Relaxed structures: P63/mmc InSe(0001) on Pnma BaI2(001)

7 cells of InSe(0001) on 2 of BaI2(001), with [1-540] along [1-10]; the film is strained by −0.8% and −3.6% in the plane and +1.5% along its normal. The learned potential PET-MAD placed the film on the substrate, for up to three pairs of terminations. DFT then relaxed up to 6 Å on each side of the interface, with the rest of the substrate held and the rest of the film rigid, and the same atoms of each slab alone.

The interface (16 Ba, 32 I, 42 In and 42 Se atoms), relaxed in r2SCAN+rVV10:
132
Lattice="5.2851 8.8954 0 -5.2851 8.8954 0 0 0 60.48" pbc="T T F"
I -1.33 8.767 7.723
I 3.955 8.767 7.723
I 1.316 3.152 8.531
I 1.316 12.047 8.531
Ba -3.974 6.72 8.581
Ba 1.312 6.72 8.581
I -1.331 5.596 10.387
I -1.331 14.492 10.387
Ba -1.334 11.037 10.683
Ba 3.952 11.037 10.683
I -3.967 8.65 11.429
I 1.318 8.65 11.429
I 1.321 4.21 13.122
I 1.321 13.105 13.122
Ba -1.321 6.655 13.639
Ba -1.321 15.551 13.639
I -1.321 10.17 14.171
I 3.964 10.17 14.171
I -3.964 7.62 15.667
I 1.321 7.62 15.667
Ba 1.321 2.24 16.2
Ba 1.321 11.135 16.2
I -1.321 4.686 16.716
I -1.321 13.581 16.716
I -1.321 9.133 18.47
I 3.964 9.133 18.47
Ba -3.964 6.688 18.987
Ba 1.321 6.688 18.987
I 1.321 3.173 19.519
I 1.321 12.068 19.519
I -1.321 5.723 21.015
I -1.321 14.618 21.015
Ba -1.321 11.103 21.548
Ba 3.964 11.103 21.548
I -3.964 8.657 22.064
I 1.321 8.657 22.064
I 1.308 4.147 23.731
I 1.304 13.058 23.74
Ba -1.346 6.625 24.387
Ba -1.358 15.49 24.42
I -1.327 10.04 24.816
I 3.941 10.018 24.818
I -3.981 7.539 26.638
I 1.266 7.599 26.613
Ba -3.982 11.068 26.666
Ba 1.315 11.137 26.68
I -1.283 4.415 27.127
I -1.372 13.256 27.178
Se -1.303 6.754 30.15
Se 1.674 4.192 30.183
Se 2.485 8.005 30.181
Se -4.345 9.303 30.196
Se -0.558 10.546 30.18
Se 0.242 14.378 30.204
Se 3.17 11.764 30.265
In -0.566 4.624 31.485
In 3.26 5.866 31.478
In -3.515 7.156 31.5
In 0.232 8.398 31.492
In -2.817 10.976 31.514
In 0.931 12.242 31.546
In 3.985 9.646 31.557
In -0.542 4.608 34.279
In 3.237 5.873 34.276
In -3.553 7.153 34.285
In 0.219 8.418 34.282
In 3.996 9.684 34.313
In -2.799 10.961 34.297
In 0.968 12.229 34.309
Se 1.706 4.196 35.605
Se -1.314 6.738 35.605
Se 2.461 8.009 35.605
Se -4.334 9.28 35.605
Se -0.559 10.55 35.605
Se 3.216 11.821 35.605
Se 0.196 14.363 35.605
Se -0.53 4.6 38.767
Se 3.245 5.871 38.767
Se -3.55 7.141 38.767
Se 0.225 8.412 38.767
Se 4 9.683 38.767
Se -2.795 10.954 38.767
Se 0.98 12.225 38.767
In 1.714 4.19 40.082
In -1.306 6.731 40.082
In 2.47 8.002 40.082
In -4.326 9.273 40.082
In -0.55 10.544 40.082
In 3.225 11.814 40.082
In 0.205 14.356 40.082
In 1.716 4.202 42.872
In -1.304 6.744 42.872
In 2.471 8.014 42.872
In -4.324 9.285 42.872
In -0.549 10.556 42.872
In 3.226 11.827 42.872
In 0.206 14.368 42.872
Se -0.527 4.611 44.186
Se 3.248 5.882 44.186
Se -3.547 7.153 44.186
Se 0.228 8.424 44.186
Se 4.003 9.695 44.186
Se -2.792 10.965 44.186
Se 0.983 12.236 44.186
Se 1.708 4.197 47.348
Se -1.312 6.738 47.348
Se 2.463 8.009 47.348
Se -4.332 9.28 47.348
Se -0.557 10.551 47.348
Se 3.218 11.822 47.348
Se 0.198 14.363 47.348
In -0.536 4.607 48.664
In 3.239 5.878 48.664
In -3.556 7.149 48.664
In 0.219 8.419 48.664
In 3.994 9.69 48.664
In -2.801 10.961 48.664
In 0.974 12.232 48.664
In -0.533 4.606 51.45
In 3.242 5.877 51.45
In -3.553 7.147 51.45
In 0.222 8.418 51.45
In 3.997 9.689 51.45
In -2.798 10.96 51.45
In 0.977 12.23 51.45
Se 1.711 4.195 52.765
Se -1.309 6.736 52.765
Se 2.466 8.007 52.765
Se -4.329 9.278 52.765
Se -0.554 10.548 52.765
Se 3.221 11.819 52.765
Se 0.201 14.361 52.765

The strained slab of P63/mmc InSe(0001) alone (42 In and 42 Se atoms), relaxed in r2SCAN+rVV10:
84
Lattice="5.2851 8.8954 0 -5.2851 8.8954 0 0 0 35.84" pbc="T T F"
Se 1.704 4.197 6.633
Se -1.316 6.737 6.633
Se 2.459 8.008 6.634
Se -4.335 9.279 6.634
Se -0.562 10.55 6.633
Se 3.214 11.821 6.634
Se 0.193 14.36 6.634
In -0.54 4.606 7.949
In -3.56 7.145 7.949
In 0.214 8.418 7.95
In 3.99 9.688 7.95
In -2.805 10.961 7.949
In 0.969 12.228 7.95
In 3.234 5.876 7.95
In -0.542 4.605 10.734
In 3.232 5.876 10.735
In -3.563 7.147 10.734
In 0.213 8.418 10.735
In 3.988 9.689 10.735
In -2.808 10.959 10.735
In 0.968 12.23 10.735
Se 1.702 4.196 12.047
Se -1.319 6.738 12.047
Se 2.457 8.008 12.047
Se -4.338 9.279 12.047
Se -0.563 10.55 12.047
Se 3.212 11.821 12.047
Se 0.192 14.362 12.047
Se -0.534 4.599 15.209
Se 3.241 5.87 15.209
Se -3.555 7.141 15.209
Se 0.221 8.412 15.209
Se 3.996 9.683 15.209
Se -2.8 10.953 15.209
Se 0.976 12.224 15.209
In 1.71 4.189 16.525
In -1.31 6.731 16.525
In 2.465 8.002 16.525
In -4.33 9.273 16.525
In -0.555 10.543 16.525
In 3.22 11.814 16.525
In 0.2 14.356 16.525
In 1.711 4.202 19.314
In -1.309 6.743 19.314
In 2.466 8.014 19.314
In -4.329 9.285 19.314
In -0.554 10.556 19.314
In 3.221 11.826 19.314
In 0.201 14.368 19.314
Se -0.531 4.611 20.628
Se 3.244 5.882 20.628
Se -3.551 7.153 20.628
Se 0.224 8.424 20.628
Se 3.999 9.694 20.628
Se -2.796 10.965 20.628
Se 0.979 12.236 20.628
Se 1.704 4.197 23.79
Se -1.316 6.738 23.79
Se 2.459 8.009 23.79
Se -4.336 9.28 23.79
Se -0.561 10.55 23.79
Se 3.214 11.821 23.79
Se 0.194 14.363 23.79
In -0.541 4.607 25.107
In 3.235 5.878 25.107
In -3.561 7.148 25.107
In 0.214 8.419 25.107
In 3.99 9.69 25.107
In -2.806 10.961 25.107
In 0.969 12.232 25.107
In -0.538 4.606 27.892
In 3.237 5.876 27.892
In -3.558 7.147 27.892
In 0.217 8.418 27.892
In 3.992 9.689 27.892
In -2.803 10.959 27.892
In 0.972 12.23 27.892
Se 1.707 4.194 29.207
Se -1.313 6.736 29.207
Se 2.462 8.007 29.207
Se -4.333 9.277 29.207
Se -0.558 10.548 29.207
Se 3.217 11.819 29.207
Se 0.197 14.36 29.207
